Relaxed surfaces of Cr5Ge3C (P63/mcm)

Miller indices refer to the conventional cell with roughly a = 7.0 Å, c = 4.9 Å. A slab's termination, or an adsorbate's site, needn't be the most stable one. Unless it was free, the lattice is the bulk crystal's, which may come from another functional.

A (10-10) slab (4 C, 20 Cr and 12 Ge atoms, net moment 30.9 μB), relaxed in r2SCAN:
36
Lattice="5.1512 0 0 0 7.2487 0 0 0 25.6388" pbc="T T F"
Ge 3.94 1.465 7.035
Ge 1.211 5.783 7.035
Cr 0 3.624 7.571
Cr 2.576 3.624 7.611
Cr 1.308 0.807 8.218
Cr 3.844 6.442 8.218
C 0 0 9.637
C 2.576 0 9.64
Cr 3.87 1.568 9.625
Cr 1.282 5.68 9.625
Ge 1.243 2.93 9.709
Ge 3.909 4.319 9.709
Cr 1.283 0.8 11.033
Cr 3.868 6.449 11.033
Cr 0 3.624 11.816
Cr 2.576 3.624 11.77
Ge 3.842 1.462 12.191
Ge 1.309 5.787 12.191
Ge 1.309 2.162 13.448
Ge 3.842 5.087 13.448
Cr 0 0 13.823
Cr 2.576 0 13.869
Cr 3.868 2.825 14.606
Cr 1.283 4.424 14.606
Ge 3.909 0.695 15.93
Ge 1.243 6.554 15.93
Cr 1.282 2.056 16.014
C 0 3.624 16.002
C 2.576 3.624 15.998
Cr 3.87 5.193 16.014
Cr 3.844 2.817 17.421
Cr 1.308 4.432 17.421
Cr 2.576 0 18.028
Cr 0 0 18.067
Ge 1.211 2.159 18.604
Ge 3.94 5.09 18.604

A (10-10) slab with S added as an adsorbate (8 C, 40 Cr, 24 Ge and 1 S atoms, net moment 61.7 μB), relaxed in r2SCAN with the first 36 atoms held:
73
Lattice="5.1512 7.2487 0 -5.1512 7.2487 0 0 0 25.6388" pbc="T T F"
Ge -3.94 5.783 5.785
Ge 1.211 5.783 5.785
Ge -1.211 8.714 5.785
Ge 3.94 8.714 5.785
Cr 0 3.624 6.321
Cr 0 10.873 6.321
Cr -2.576 3.624 6.361
Cr 2.576 3.624 6.361
Cr -1.308 6.442 6.968
Cr 3.844 6.442 6.968
Cr -3.844 8.056 6.968
Cr 1.308 8.056 6.968
C 0 0 8.387
Cr -3.87 5.68 8.375
Cr 1.282 5.68 8.375
C -2.576 7.249 8.39
C 0 7.249 8.387
C 2.576 7.249 8.39
Cr -1.282 8.817 8.375
Cr 3.87 8.817 8.375
Ge 1.243 2.93 8.459
Ge -1.243 4.319 8.459
Ge 1.243 10.178 8.459
Ge -1.243 11.568 8.459
Cr -1.283 6.449 9.783
Cr 3.868 6.449 9.783
Cr -3.868 8.048 9.783
Cr 1.283 8.048 9.783
Cr -2.576 3.624 10.52
Cr 2.576 3.624 10.52
Cr 0 3.624 10.566
Cr 0 10.873 10.566
Ge -3.842 5.787 10.941
Ge 1.309 5.787 10.941
Ge -1.309 8.711 10.941
Ge 3.842 8.711 10.941
Ge 1.314 2.157 12.197
Ge -1.313 5.086 12.204
Ge 1.32 9.407 12.183
Ge -1.309 12.334 12.201
Cr -2.575 7.248 12.618
Cr 0.004 7.247 12.561
Cr 2.576 7.241 12.618
Cr 5.142 7.248 12.579
Cr -1.297 10.072 13.345
Cr 1.274 11.668 13.312
Cr -1.286 2.82 13.371
Cr 1.284 4.411 13.371
C -2.569 3.632 14.739
Ge -3.894 6.542 14.667
Ge 1.228 6.549 14.677
Ge -1.238 7.94 14.667
Ge 3.874 7.93 14.702
Cr 1.29 9.29 14.719
C 0.004 10.858 14.716
Cr 1.288 2.043 14.769
C 0.006 3.613 14.773
Cr -1.26 5.192 14.789
C -2.573 10.864 14.769
Cr -1.297 12.434 14.784
Cr 1.286 11.657 16.067
Cr -1.309 2.793 16.188
Cr 1.292 4.396 16.209
Cr -1.294 10.061 16.17
Cr 2.622 7.125 16.804
Cr -2.537 7.215 16.753
Cr -5.115 7.25 16.797
Cr 0.02 7.322 16.812
Ge 1.245 2.125 17.35
Ge 1.296 9.433 17.295
Ge -1.293 5.069 17.406
Ge -0.984 12.298 17.361
S 1.174 5.814 18.145

A (10-10) slab (8 C, 40 Cr and 24 Ge atoms, net moment 61.8 μB), relaxed in r2SCAN with the first 36 atoms held:
72
Lattice="5.1512 7.2487 0 -5.1512 7.2487 0 0 0 25.6388" pbc="T T F"
Ge -3.94 5.783 5.785
Ge 1.211 5.783 5.785
Ge -1.211 8.714 5.785
Ge 3.94 8.714 5.785
Cr 0 3.624 6.321
Cr 0 10.873 6.321
Cr -2.576 3.624 6.361
Cr 2.576 3.624 6.361
Cr -1.308 6.442 6.968
Cr 3.844 6.442 6.968
Cr -3.844 8.056 6.968
Cr 1.308 8.056 6.968
C 0 0 8.387
Cr -3.87 5.68 8.375
Cr 1.282 5.68 8.375
C -2.576 7.249 8.39
C 0 7.249 8.387
C 2.576 7.249 8.39
Cr -1.282 8.817 8.375
Cr 3.87 8.817 8.375
Ge 1.243 2.93 8.459
Ge -1.243 4.319 8.459
Ge 1.243 10.178 8.459
Ge -1.243 11.568 8.459
Cr -1.283 6.449 9.783
Cr 3.868 6.449 9.783
Cr -3.868 8.048 9.783
Cr 1.283 8.048 9.783
Cr -2.576 3.624 10.52
Cr 2.576 3.624 10.52
Cr 0 3.624 10.566
Cr 0 10.873 10.566
Ge -3.842 5.787 10.941
Ge 1.309 5.787 10.941
Ge -1.309 8.711 10.941
Ge 3.842 8.711 10.941
Ge 1.311 2.162 12.2
Ge -1.309 5.085 12.198
Ge 1.31 9.411 12.197
Ge -1.307 12.336 12.199
Cr 0.001 0 12.575
Cr -2.574 7.247 12.618
Cr 0.003 7.246 12.573
Cr 2.577 7.248 12.618
Cr -1.287 2.826 13.361
Cr 1.283 4.422 13.362
Cr -1.287 10.077 13.357
Cr 1.279 11.676 13.353
Ge -3.904 6.555 14.679
Ge 1.247 6.553 14.684
Ge -1.238 7.946 14.676
Ge 3.907 7.944 14.68
Cr 1.282 2.055 14.765
C -2.574 3.628 14.75
C 0.001 3.622 14.752
Cr -1.278 5.197 14.768
Cr 1.285 9.305 14.765
C -2.574 10.872 14.753
C 0.001 10.875 14.755
Cr -1.284 12.445 14.767
Cr -1.308 2.816 16.174
Cr 1.311 4.427 16.176
Cr -1.301 10.064 16.17
Cr 1.308 11.68 16.165
Cr -5.147 7.247 16.809
Cr -2.567 7.253 16.776
Cr 0.007 7.256 16.815
Cr 2.579 7.25 16.782
Ge 1.211 2.154 17.353
Ge -1.192 5.093 17.358
Ge 1.215 9.413 17.356
Ge -1.207 12.34 17.355
